Relaxed crystal structures

BeSnF6 (Fm-3m), relaxed in r2SCAN+rVV10:
{"group": "Fm-3m", "cell": {"a": 7.397}, "sites": [["Sn", "4a", 0, 0, 0], ["Be", "4b", 0.5, 0.5, 0.5], ["F", "24e", 0.2647, 0, 0]]}

MgSnF6 (Fm-3m), relaxed in r2SCAN+rVV10:
{"group": "Fm-3m", "cell": {"a": 7.855}, "sites": [["Sn", "4a", 0, 0, 0], ["Mg", "4b", 0.5, 0.5, 0.5], ["F", "24e", 0.2497, 0, 0]]}

MgSnF6 (Fm-3m), relaxed in LDA:
{"group": "Fm-3m", "cell": {"a": 7.792}, "sites": [["Sn", "4a", 0, 0, 0], ["Mg", "4b", 0.5, 0.5, 0.5], ["F", "24e", 0.2505, 0, 0]]}

ZrSnF8 (Cmmm), relaxed in r2SCAN+rVV10:
{"group": "Cmmm", "cell": {"a": 5.784, "b": 7.673, "c": 5.801}, "sites": [["Sn", "2a", 0, 0, 0], ["Zr", "2c", 0.5, 0, 0.5], ["F", "8o", 0.2497, 0, 0.2456], ["F", "4i", 0, 0.2466, 0], ["F", "4j", 0.5, 0.2529, 0.5]]}

TiSnF8 (P4/mmm), relaxed in r2SCAN+rVV10:
{"group": "P4/mmm", "cell": {"a": 3.976, "c": 7.753}, "sites": [["Sn", "1a", 0, 0, 0], ["Ti", "1d", 0.5, 0.5, 0.5], ["F", "2f", 0, 0.5, 0], ["F", "2e", 0, 0.5, 0.5], ["F", "2g", 0, 0, 0.2432], ["F", "2h", 0.5, 0.5, 0.2703]]}

SnGeF8 (Amm2), relaxed in r2SCAN+rVV10:
{"group": "Amm2", "cell": {"a": 7.613, "b": 5.803, "c": 5.733}, "sites": [["Ge", "2a", 0, 0, 0], ["Sn", "2b", 0.5, 0, 0.4048], ["F", "4c", 0.2104, 0, 0.9016], ["F", "4c", 0.2536, 0, 0.4017], ["F", "4d", 0, 0.2414, 0.1739], ["F", "4e", 0.5, 0.2509, 0.1551]]}

TiSnF8 (Amm2), relaxed in r2SCAN+rVV10:
{"group": "Amm2", "cell": {"a": 7.683, "b": 5.734, "c": 5.674}, "sites": [["Ti", "2a", 0, 0, 0], ["Sn", "2b", 0.5, 0, 0.4279], ["F", "4c", 0.2237, 0, 0.9199], ["F", "4c", 0.255, 0, 0.4247], ["F", "4d", 0, 0.2436, 0.2042], ["F", "4e", 0.5, 0.2486, 0.1756]]}

CsLiSnF6 (F-43m), relaxed in r2SCAN+rVV10:
{"group": "F-43m", "cell": {"a": 8.379}, "sites": [["Sn", "4a", 0, 0, 0], ["Li", "4b", 0.5, 0.5, 0.5], ["Cs", "4c", 0.25, 0.25, 0.25], ["F", "24f", 0.237, 0, 0]]}
